Relaxed structures from a DFT study of a Si dangling bond (backed by three Si, a centre of the Pb family) near the interface of nitrided SiO2 on Si(001)

They can include metastable forms and reference structures, such as a clean host or a free molecule. Learned potentials proposed many of the starting structures, and made any amorphous part.

A reaction's end (H6N9O79Si169, net moment 1 μB), relaxed in r2SCAN:
263
Lattice="12.1738 0 0 0 12.1738 0 0.1774 0.0424 29.7856" pbc="T T T"
O 0.747 5.767 0.131
O 4.863 9.843 0.168
O 7.218 2.589 0.306
Si 10.697 11.717 0.333
Si 1.615 0.285 0.366
Si 8.767 3.044 0.557
O 1.287 3.407 0.642
Si 4.034 5.379 0.55
Si 10.766 7.874 0.594
Si 6.36 10.36 0.611
Si 5.784 1.911 0.665
Si 8.486 6.993 0.73
Si 3.415 9.276 0.72
Si 0.075 6.337 1.559
Si 9.795 1.256 1.735
Si 1.413 2.204 1.747
Si 10.944 9.871 1.807
Si 4.857 3.661 1.901
Si 8.613 4.961 1.885
Si 3.757 7.288 1.872
Si 7.349 8.642 1.907
Si 6.106 0.034 2.001
Si 2.421 10.934 1.966
Si 11.646 1.838 3.102
Si 10.561 5.437 3.091
Si 1.841 6.753 3.122
Si 8.029 0.614 3.218
Si 6.74 4.32 3.198
Si 5.557 7.915 3.242
Si 9.168 9.282 3.246
Si 0.597 10.3 3.244
Si 3.082 2.967 3.25
Si 4.243 11.639 3.299
Si 9.86 7.326 4.446
Si 0.039 0.023 4.531
Si 7.382 2.473 4.534
Si 11.058 3.646 4.522
Si 2.433 4.881 4.485
Si 6.151 6.103 4.6
Si 1.255 8.505 4.586
Si 4.901 9.758 4.569
Si 3.705 1.244 4.689
Si 8.582 11.026 4.661
Si 9.211 3.077 5.891
Si 0.665 4.277 5.913
Si 4.273 5.486 5.881
Si 8.029 6.721 5.87
Si 11.605 7.917 5.92
Si 3.09 9.133 5.928
Si 6.726 10.378 5.94
Si 1.841 0.618 5.954
Si 5.577 1.859 5.951
Si 10.433 11.612 5.962
Si 6.144 0.021 7.308
Si 9.809 1.267 7.289
Si 1.266 2.468 7.292
Si 4.92 3.69 7.278
Si 8.607 4.907 7.262
Si 0.051 6.101 7.278
Si 3.697 7.301 7.276
Si 7.38 8.533 7.257
Si 11.025 9.752 7.288
Si 2.477 10.956 7.288
Si 7.987 0.626 8.639
Si 3.097 3.069 8.648
Si 6.758 4.313 8.62
Si 10.413 5.515 8.648
Si 1.876 6.707 8.648
Si 5.542 7.915 8.618
Si 9.189 9.15 8.639
Si 4.305 11.579 8.643
Si 11.624 1.87 8.658
Si 0.675 10.338 8.661
Si 0.069 0.016 9.982
Si 3.687 1.231 9.992
Si 7.37 2.467 9.961
Si 11.037 3.706 10.006
Si 2.51 4.902 10.025
Si 6.159 6.123 10.018
Si 9.795 7.335 10.021
Si 1.27 8.514 10.035
Si 4.911 9.736 9.99
Si 8.585 10.97 10.002
Si 5.532 1.851 11.298
Si 9.197 3.095 11.316
Si 6.743 10.342 11.338
Si 10.432 11.575 11.337
Si 1.875 0.607 11.371
Si 0.687 4.293 11.386
Si 4.336 5.54 11.397
Si 7.979 6.722 11.398
Si 11.61 7.931 11.403
Si 3.095 9.128 11.392
Si 9.847 1.27 12.621
Si 6.091 12.182 12.635
Si 1.316 2.451 12.72
Si 4.986 3.674 12.676
Si 8.592 4.872 12.738
Si 12.224 6.101 12.763
Si 3.728 7.356 12.817
Si 7.357 8.551 12.757
Si 11.012 9.78 12.754
Si 2.431 10.94 12.754
Si 7.968 0.671 13.852
Si 11.648 1.839 14.047
Si 3.193 3.064 14.027
Si 4.28 11.556 14.041
Si 6.774 4.244 14.101
Si 10.408 5.439 14.126
Si 1.848 6.742 14.139
Si 9.182 9.202 14.101
Si 5.577 7.971 14.201
Si 0.615 10.36 14.2
Si 8.552 11.152 15.305
Si 3.771 1.229 15.38
Si 7.416 2.365 15.361
Si 2.527 4.854 15.38
Si 9.807 7.316 15.397
Si 12.194 0.066 15.52
Si 11.051 3.599 15.503
Si 6.17 6.028 15.494
Si 1.205 8.528 15.603
Si 4.976 9.881 15.554
Si 5.77 1.276 16.628
Si 10.134 0.047 16.7
Si 1.876 0.917 16.726
Si 9.37 2.439 16.674
Si 0.892 3.876 16.731
Si 4.18 5.816 16.745
Si 7.921 6.962 16.734
Si 6.642 11.216 16.692
Si 3.209 8.889 16.816
Si 11.59 7.622 16.854
O 3.742 7.362 17.049
O 7.117 8.412 17.053
H 9.587 8.961 17.128
O 1.401 2.399 17.272
H 9.387 9.628 17.397
H 5.595 1.834 17.995
O 0.77 4.843 18.033
O 2.33 12.141 17.989
O 9.016 3.222 18.117
O 4.219 5.164 18.247
N 7.224 10.781 18.347
N 9.998 11.405 18.265
O 0.407 10.465 18.356
Si 7.022 9.082 18.545
N 3.007 9.483 18.458
Si 1.948 10.791 18.805
Si 8.423 6.679 19.026
O 5.564 8.765 19.118
Si 8.486 11.674 19.104
Si 11.224 7.449 19.245
Si 11.217 10.592 19.22
O 8.182 1.094 19.296
O 8.129 8.266 19.425
Si 8.378 2.697 19.517
O 7.159 5.826 19.548
Si 0.86 5.206 19.601
Si 4.052 8.744 19.646
N 9.964 6.202 19.682
Si 3.812 5.591 19.766
O 0.447 6.778 19.782
O 6.902 3.281 19.901
O 3.7 7.195 19.97
N 10.975 9.015 20.035
O 2.358 4.969 20.149
O 11.889 4.335 20.346
O 1.944 11.048 20.401
O 11.364 11.695 20.419
Si 6.555 4.729 20.557
O 8.777 11.15 20.615
Si 10.364 4.796 20.72
O 4.962 4.934 20.702
N 9.394 3.294 20.804
O 4.005 9.629 21.006
Si 10.1 11.669 21.438
Si 2.878 10.602 21.644
Si 10.727 9.001 21.777
O 7.351 4.99 21.948
O 9.834 0.892 22.106
O 9.409 8.184 22.228
Si 9.308 2.396 22.319
O 10.463 5.345 22.265
O 3.443 11.968 22.297
O 10.484 10.479 22.433
O 12.023 8.448 22.581
O 2.115 9.745 22.765
O 7.84 2.23 23.029
O 5.826 0.518 23.071
O 10.373 3.009 23.353
Si 7.049 5.638 23.398
Si 10.979 4.49 23.548
O 5.452 5.522 23.477
Si 4.288 0.332 23.552
O 0.415 4.446 23.61
O 7.436 7.203 23.558
Si 0.918 9.1 23.613
Si 8.745 8.158 23.718
Si 6.973 1.225 23.979
O 2.894 5.238 24
O 3.841 1.784 24.152
O 8.39 9.639 24.303
O 7.79 4.765 24.544
O 7.897 0.06 24.562
Si 4.367 5.432 24.639
H 9.682 7.528 24.641
O 1.426 7.908 24.578
O 0.33 10.25 24.57
Si 1.568 4.643 24.714
O 4.144 11.404 24.733
O 10.371 5.033 24.939
O 10.272 11.457 25.091
O 6.176 1.957 25.23
Si 8.72 10.989 25.153
Si 4.621 2.463 25.435
O 1.87 3.295 25.546
O 4.655 4.085 25.496
O 4.504 6.794 25.499
Si 8.968 4.628 25.654
Si 11.642 10.914 25.746
O 1.099 5.657 25.86
Si 0.893 7.23 25.95
O 5.352 9.393 25.88
Si 4.352 10.659 26.135
O 11.496 7.448 26.214
O 9.046 3.127 26.255
Si 5.254 7.868 26.457
O 0.348 12.046 26.485
O 2.971 10.013 26.709
O 8.35 10.755 26.708
O 6.729 7.357 26.793
N 3.767 2.045 26.895
O 8.695 5.636 26.866
O 11.236 9.884 26.917
Si 2.282 2.931 27.073
O 1.688 7.79 27.225
O 9.206 8.184 27.244
O 4.853 11.75 27.241
Si 10.802 8.397 27.317
O 10.793 1.479 27.477
Si 8.134 7.003 27.487
Si 9.39 2.256 27.585
O 1.148 2.016 27.731
Si 2.859 8.748 27.728
Si 12.24 0.837 27.759
H 7.26 1.337 27.775
O 4.288 7.966 27.759
N 8.225 1.04 27.851
Si 4.207 0.846 28.043
O 2.332 4.242 28.049
Si 8.435 11.542 28.122
O 9.537 3.304 28.832
O 11.337 8.076 28.794
O 9.856 11.325 28.899
O 2.945 0.408 28.966
O 5.343 1.479 29.007
O 7.29 10.844 29.027
O 7.921 6.799 29.062
H 5.116 5.621 29.173
O 2.554 9.193 29.238
N 0.211 0.101 29.342
Si 2.091 4.696 29.605

A reaction's end (H6N9O79Si169, net moment 1 μB), relaxed in r2SCAN:
263
Lattice="12.1738 0 0 0 12.1738 0 0.1774 0.0424 29.7856" pbc="T T T"
O 0.749 5.781 0.132
O 4.857 9.852 0.173
O 7.209 2.6 0.3
Si 10.691 11.731 0.346
Si 1.604 0.296 0.375
Si 4.04 5.395 0.548
Si 8.758 3.058 0.551
O 1.296 3.423 0.641
Si 10.772 7.883 0.59
Si 6.353 10.368 0.62
Si 5.779 1.916 0.662
Si 8.488 7.008 0.719
Si 3.413 9.281 0.731
Si 0.078 6.349 1.559
Si 9.789 1.273 1.732
Si 1.415 2.22 1.745
Si 10.949 9.879 1.804
Si 4.856 3.672 1.893
Si 8.614 4.976 1.874
Si 3.764 7.296 1.878
Si 7.353 8.652 1.902
Si 6.105 0.045 2.003
Si 2.417 10.944 1.967
Si 11.646 1.853 3.092
Si 10.563 5.447 3.08
Si 1.843 6.765 3.12
Si 8.03 0.626 3.212
Si 3.083 2.981 3.244
Si 6.742 4.334 3.184
Si 5.564 7.928 3.239
Si 9.173 9.291 3.239
Si 0.596 10.309 3.244
Si 4.241 11.652 3.295
Si 9.867 7.336 4.435
Si 0.039 0.038 4.519
Si 7.386 2.488 4.519
Si 11.064 3.659 4.511
Si 2.437 4.895 4.476
Si 6.16 6.117 4.588
Si 1.26 8.516 4.582
Si 4.905 9.771 4.56
Si 8.588 11.037 4.649
Si 3.706 1.259 4.679
Si 1.841 0.635 5.938
Si 5.583 1.876 5.931
Si 9.217 3.09 5.872
Si 0.67 4.291 5.9
Si 4.281 5.506 5.862
Si 8.039 6.731 5.854
Si 11.61 7.928 5.911
Si 3.095 9.148 5.918
Si 6.732 10.391 5.924
Si 10.437 11.624 5.949
Si 4.934 3.713 7.248
Si 8.621 4.918 7.242
Si 7.388 8.546 7.235
Si 6.151 0.039 7.284
Si 9.812 1.282 7.269
Si 1.272 2.484 7.276
Si 0.06 6.113 7.268
Si 3.705 7.316 7.262
Si 11.031 9.765 7.274
Si 2.479 10.975 7.269
Si 7.99 0.642 8.616
Si 11.627 1.884 8.634
Si 3.114 3.098 8.611
Si 6.774 4.322 8.592
Si 10.422 5.525 8.633
Si 1.886 6.721 8.634
Si 5.554 7.929 8.595
Si 9.193 9.162 8.619
Si 0.681 10.354 8.642
Si 4.309 11.605 8.614
Si 7.379 2.481 9.94
Si 4.916 9.759 9.949
Si 0.075 0.035 9.956
Si 3.714 1.274 9.95
Si 11.042 3.713 9.988
Si 2.528 4.914 10.004
Si 6.182 6.131 9.983
Si 9.801 7.347 9.999
Si 1.279 8.531 10.016
Si 8.586 10.986 9.973
Si 1.9 0.662 11.305
Si 5.547 1.875 11.287
Si 9.2 3.101 11.298
Si 6.735 10.371 11.3
Si 10.432 11.588 11.304
Si 0.699 4.296 11.355
Si 4.37 5.542 11.36
Si 7.987 6.734 11.375
Si 11.615 7.947 11.378
Si 3.114 9.15 11.357
Si 6.107 0.031 12.621
Si 9.848 1.271 12.602
Si 1.323 2.462 12.702
Si 5.003 3.692 12.676
Si 8.592 4.876 12.716
Si 12.234 6.104 12.717
Si 7.342 8.578 12.702
Si 11.013 9.8 12.722
Si 2.476 11.013 12.661
Si 3.776 7.361 12.759
Si 7.982 0.676 13.854
Si 11.649 1.829 14.026
Si 3.198 3.071 14.014
Si 1.903 6.725 14.036
Si 9.155 9.212 14.046
Si 4.292 11.581 14.017
Si 6.79 4.266 14.114
Si 10.427 5.413 14.079
Si 0.668 10.449 14.067
Si 5.597 7.987 14.18
Si 9.799 7.308 15.275
Si 1.377 8.622 15.331
Si 8.549 11.141 15.304
Si 3.766 1.236 15.375
Si 7.429 2.371 15.367
Si 2.527 4.869 15.352
Si 12.192 0.058 15.504
Si 11.033 3.575 15.479
Si 6.2 6.067 15.508
Si 5 9.904 15.53
Si 11.585 8.185 16.417
Si 5.766 1.29 16.618
Si 1.858 0.925 16.716
Si 9.377 2.405 16.705
Si 0.868 3.885 16.688
Si 4.171 5.842 16.718
Si 7.996 6.982 16.731
Si 6.64 11.234 16.69
Si 10.132 12.151 16.717
Si 3.229 8.927 16.768
H 11.004 9.508 16.768
O 3.707 7.382 17.006
O 7.309 8.495 17.019
O 1.396 2.421 17.247
H 5.592 1.845 17.986
O 0.653 4.865 17.968
O 2.268 12.148 17.994
H 10.611 7.684 18.07
O 9.027 3.191 18.154
O 4.155 5.177 18.215
N 9.955 11.305 18.273
N 2.986 9.499 18.415
N 7.172 10.796 18.362
Si 7.024 9.092 18.516
O 0.376 10.432 18.452
Si 1.923 10.791 18.816
O 5.528 8.722 18.961
Si 8.317 6.651 19.06
Si 8.459 11.643 19.118
O 8.176 1.069 19.317
Si 11.17 10.561 19.283
Si 8.352 2.671 19.543
Si 0.73 5.239 19.531
O 6.994 5.826 19.475
Si 10.946 7.439 19.495
O 8.056 8.248 19.463
Si 4.047 8.746 19.581
Si 3.733 5.602 19.729
O 0.256 6.799 19.685
O 6.872 3.274 19.888
N 9.774 6.157 19.875
O 3.681 7.208 19.946
O 2.241 5.048 20.077
N 10.906 9.034 20.189
O 11.794 4.352 20.312
O 1.964 11.044 20.412
Si 6.46 4.719 20.519
O 11.297 11.697 20.458
O 8.727 11.121 20.637
O 4.856 4.889 20.669
Si 10.279 4.748 20.798
N 9.337 3.252 20.863
O 4.047 9.637 20.944
Si 10.031 11.657 21.475
Si 2.925 10.591 21.629
O 7.286 5.021 21.889
Si 10.724 9.04 21.918
O 9.735 0.865 22.153
O 10.447 5.286 22.336
O 3.482 11.958 22.286
Si 9.254 2.373 22.377
O 9.455 8.155 22.364
O 10.429 10.517 22.524
O 12.049 8.503 22.673
O 2.186 9.726 22.766
O 5.834 0.472 23.139
O 7.791 2.246 23.098
O 10.35 2.954 23.402
Si 7.022 5.642 23.361
O 5.431 5.477 23.474
O 7.361 7.22 23.522
Si 4.28 0.318 23.572
O 0.414 4.379 23.623
Si 10.979 4.425 23.601
Si 0.992 9.137 23.66
Si 8.684 8.129 23.796
Si 6.963 1.207 24.044
O 2.887 5.226 24.014
O 3.843 1.781 24.159
O 8.37 9.627 24.355
O 7.821 4.795 24.491
O 7.924 0.066 24.61
O 1.493 7.941 24.624
O 0.412 10.306 24.601
Si 1.563 4.623 24.721
Si 4.361 5.414 24.651
H 9.52 7.441 24.772
O 4.072 11.401 24.751
O 10.394 4.983 24.995
O 10.291 11.427 25.118
Si 8.734 10.979 25.187
O 6.157 1.929 25.291
Si 4.604 2.451 25.459
O 4.648 4.074 25.516
O 4.521 6.779 25.502
O 1.869 3.287 25.566
Si 8.95 4.63 25.651
O 1.072 5.654 25.84
Si 11.678 10.929 25.771
O 5.318 9.396 25.866
Si 0.911 7.229 25.958
Si 4.311 10.649 26.145
O 11.512 7.478 26.191
O 8.982 3.127 26.257
Si 5.253 7.873 26.452
O 0.355 12.083 26.507
O 2.943 9.99 26.73
O 8.363 10.745 26.739
O 6.745 7.405 26.779
N 3.747 2.037 26.913
O 8.665 5.646 26.852
O 11.289 9.892 26.943
Si 2.275 2.939 27.096
O 4.827 11.737 27.248
O 1.7 7.738 27.259
O 9.232 8.19 27.254
Si 10.829 8.406 27.321
O 10.777 1.5 27.473
Si 8.139 7.024 27.48
Si 9.366 2.264 27.584
Si 2.857 8.722 27.748
Si 12.225 0.867 27.779
H 7.247 1.331 27.78
O 1.129 2.051 27.77
O 4.298 7.96 27.762
N 8.214 1.042 27.862
O 2.341 4.264 28.05
Si 4.194 0.836 28.054
Si 8.433 11.547 28.142
O 9.522 3.321 28.823
O 11.362 8.062 28.792
O 9.854 11.333 28.913
O 2.93 0.405 28.972
O 5.337 1.468 29.01
O 7.282 10.853 29.037
O 7.919 6.815 29.053
H 5.123 5.637 29.171
O 2.551 9.173 29.254
N 0.198 0.121 29.355
Si 2.096 4.716 29.607

A reaction's end (H6N9O79Si169, net moment 1 μB), relaxed in HSE06:
263
Lattice="12.1738 0 0 0 12.1738 0 0.1774 0.0424 29.7856" pbc="T T T"
O 0.736 5.751 0.159
O 4.875 9.832 0.189
O 7.215 2.589 0.336
Si 10.702 11.727 0.343
Si 1.613 0.293 0.376
Si 8.762 3.043 0.578
Si 4.019 5.374 0.578
Si 10.764 7.88 0.616
Si 6.368 10.359 0.627
Si 5.78 1.911 0.679
O 1.283 3.398 0.668
Si 3.424 9.272 0.731
Si 8.493 6.99 0.752
Si 0.07 6.337 1.577
Si 9.794 1.257 1.752
Si 1.409 2.2 1.772
Si 10.942 9.879 1.821
Si 4.854 3.659 1.921
Si 8.611 4.959 1.907
Si 3.752 7.286 1.892
Si 7.35 8.639 1.921
Si 6.103 0.033 2.014
Si 2.421 10.933 1.968
Si 11.641 1.839 3.121
Si 10.559 5.441 3.106
Si 1.835 6.757 3.139
Si 8.026 0.614 3.229
Si 6.737 4.322 3.214
Si 3.08 2.966 3.268
Si 5.555 7.915 3.256
Si 9.167 9.287 3.257
Si 0.598 10.303 3.253
Si 4.238 11.641 3.308
Si 0.037 0.023 4.542
Si 7.38 2.473 4.544
Si 11.057 3.65 4.535
Si 2.43 4.884 4.496
Si 9.857 7.33 4.454
Si 6.147 6.105 4.613
Si 1.251 8.509 4.597
Si 4.897 9.76 4.577
Si 3.702 1.242 4.702
Si 8.578 11.027 4.672
Si 9.208 3.08 5.899
Si 0.663 4.279 5.923
Si 4.268 5.489 5.891
Si 8.027 6.725 5.876
Si 11.601 7.921 5.928
Si 3.087 9.136 5.935
Si 6.721 10.38 5.948
Si 1.837 0.619 5.964
Si 5.576 1.86 5.959
Si 10.43 11.613 5.97
Si 6.142 0.023 7.314
Si 9.806 1.269 7.293
Si 1.262 2.47 7.299
Si 4.916 3.692 7.282
Si 8.604 4.911 7.266
Si 0.048 6.105 7.283
Si 3.693 7.305 7.283
Si 7.376 8.536 7.262
Si 11.021 9.755 7.295
Si 2.474 10.957 7.296
Si 7.985 0.628 8.642
Si 3.092 3.072 8.65
Si 6.754 4.317 8.621
Si 5.539 7.918 8.621
Si 9.184 9.153 8.642
Si 4.303 11.582 8.648
Si 11.62 1.872 8.661
Si 10.41 5.52 8.651
Si 1.871 6.713 8.652
Si 0.671 10.34 8.665
Si 0.063 0.017 9.983
Si 3.682 1.235 9.992
Si 7.366 2.471 9.958
Si 11.032 3.71 10.004
Si 2.509 4.907 10.023
Si 6.156 6.126 10.018
Si 9.791 7.339 10.023
Si 1.263 8.517 10.04
Si 4.908 9.738 9.99
Si 8.582 10.973 10.003
Si 5.527 1.86 11.293
Si 9.191 3.1 11.311
Si 6.738 10.346 11.335
Si 10.427 11.576 11.339
Si 1.871 0.607 11.369
Si 0.684 4.297 11.376
Si 4.334 5.542 11.396
Si 7.976 6.725 11.397
Si 11.602 7.937 11.409
Si 3.092 9.129 11.39
Si 9.84 1.275 12.613
Si 6.08 12.19 12.623
Si 1.315 2.457 12.706
Si 4.987 3.681 12.678
Si 8.588 4.874 12.734
Si 2.426 10.938 12.749
Si 12.22 6.1 12.756
Si 3.728 7.357 12.813
Si 7.352 8.555 12.752
Si 11.003 9.786 12.763
Si 7.952 0.689 13.833
Si 11.644 1.855 14.027
Si 3.189 3.062 14.016
Si 4.276 11.56 14.03
Si 6.773 4.261 14.105
Si 10.407 5.437 14.118
Si 1.848 6.735 14.124
Si 9.164 9.208 14.105
Si 5.576 7.979 14.195
Si 0.616 10.362 14.199
Si 8.518 11.171 15.284
Si 3.76 1.228 15.369
Si 7.409 2.372 15.352
Si 2.524 4.85 15.366
Si 9.8 7.309 15.387
Si 12.188 0.092 15.497
Si 11.046 3.597 15.493
Si 6.174 6.052 15.496
Si 4.966 9.885 15.541
Si 1.2 8.504 15.59
H 10.876 10.188 16.026
H 10.874 9.547 16.447
Si 5.758 1.282 16.609
Si 10.113 0.039 16.677
Si 1.866 0.917 16.721
Si 9.365 2.433 16.665
Si 0.89 3.872 16.718
Si 4.177 5.818 16.725
Si 7.941 6.977 16.731
Si 6.621 11.227 16.681
Si 3.2 8.885 16.797
Si 11.575 7.571 16.855
O 3.736 7.361 17.019
O 7.246 8.485 17.016
O 1.399 2.4 17.26
H 5.579 1.843 17.974
O 0.771 4.839 18.018
O 2.308 12.134 17.981
O 9.019 3.227 18.101
O 4.215 5.164 18.222
N 9.966 11.324 18.203
O 0.407 10.438 18.347
N 7.192 10.805 18.338
N 3.008 9.481 18.436
Si 7.04 9.102 18.516
Si 1.942 10.78 18.797
Si 8.419 6.687 19.025
O 5.566 8.752 19.035
Si 8.487 11.664 19.067
Si 11.21 7.442 19.242
Si 11.197 10.564 19.178
O 8.219 1.093 19.262
O 8.124 8.275 19.414
Si 8.388 2.695 19.498
Si 0.858 5.206 19.582
O 7.171 5.821 19.551
Si 4.069 8.741 19.607
Si 3.817 5.59 19.741
N 9.958 6.202 19.678
O 0.438 6.774 19.763
O 6.912 3.273 19.885
O 3.723 7.194 19.942
N 10.968 9.004 20.024
O 2.359 4.982 20.126
O 11.887 4.336 20.324
O 1.956 11.029 20.393
O 11.347 11.694 20.351
Si 6.558 4.718 20.546
O 8.776 11.151 20.581
Si 10.367 4.793 20.71
O 4.964 4.922 20.671
N 9.393 3.297 20.791
O 4.027 9.62 20.972
Si 10.102 11.675 21.389
Si 2.896 10.578 21.629
Si 10.73 9.015 21.765
O 7.332 4.973 21.947
O 9.847 0.898 22.056
O 9.418 8.204 22.233
Si 9.313 2.389 22.3
O 10.476 5.329 22.256
O 3.457 11.935 22.298
O 10.493 10.5 22.394
O 12.026 8.474 22.572
O 2.137 9.716 22.751
O 7.853 2.206 23.019
O 5.827 0.506 23.068
O 10.378 2.996 23.336
Si 7.044 5.637 23.39
Si 10.977 4.476 23.544
O 5.446 5.545 23.469
O 7.452 7.196 23.541
Si 4.294 0.307 23.554
O 0.41 4.439 23.632
Si 0.922 9.115 23.606
Si 8.747 8.163 23.716
Si 6.974 1.214 23.971
O 2.892 5.249 24.004
O 3.835 1.753 24.158
O 8.381 9.636 24.313
O 7.774 4.764 24.543
O 0.345 10.284 24.549
O 7.891 0.052 24.568
Si 4.368 5.432 24.634
H 9.685 7.536 24.641
O 1.389 7.924 24.59
Si 1.571 4.651 24.723
O 4.162 11.384 24.738
O 10.349 5.018 24.924
O 10.266 11.44 25.084
O 6.172 1.951 25.212
Si 8.714 10.985 25.16
Si 4.618 2.452 25.426
O 4.657 4.073 25.465
O 4.52 6.78 25.511
O 1.886 3.31 25.557
Si 8.951 4.627 25.652
Si 11.639 10.909 25.735
O 1.111 5.668 25.866
O 5.347 9.385 25.909
Si 0.879 7.235 25.962
Si 4.352 10.654 26.15
O 11.483 7.413 26.248
O 9.036 3.137 26.275
Si 5.248 7.858 26.477
O 0.322 12.039 26.499
O 2.974 10.013 26.724
O 8.355 10.769 26.72
O 6.718 7.359 26.839
N 3.776 2.055 26.9
O 8.679 5.641 26.856
O 11.24 9.857 26.886
Si 2.287 2.933 27.081
O 1.67 7.811 27.231
O 9.199 8.179 27.254
Si 10.794 8.388 27.329
O 4.837 11.756 27.251
O 10.796 1.503 27.491
Si 8.131 6.998 27.504
Si 9.389 2.267 27.603
O 1.154 2.005 27.715
Si 2.852 8.748 27.738
Si 12.234 0.841 27.765
H 7.267 1.343 27.808
O 4.267 7.947 27.763
N 8.232 1.047 27.873
Si 4.206 0.858 28.053
O 2.326 4.228 28.077
Si 8.445 11.549 28.137
O 11.316 8.098 28.815
O 9.53 3.308 28.855
O 9.868 11.336 28.906
O 2.948 0.437 28.985
O 5.343 1.486 29.019
O 7.948 6.782 29.08
O 7.31 10.85 29.052
H 5.098 5.621 29.201
O 2.566 9.191 29.25
N 0.211 0.116 29.353
Si 2.079 4.685 29.63
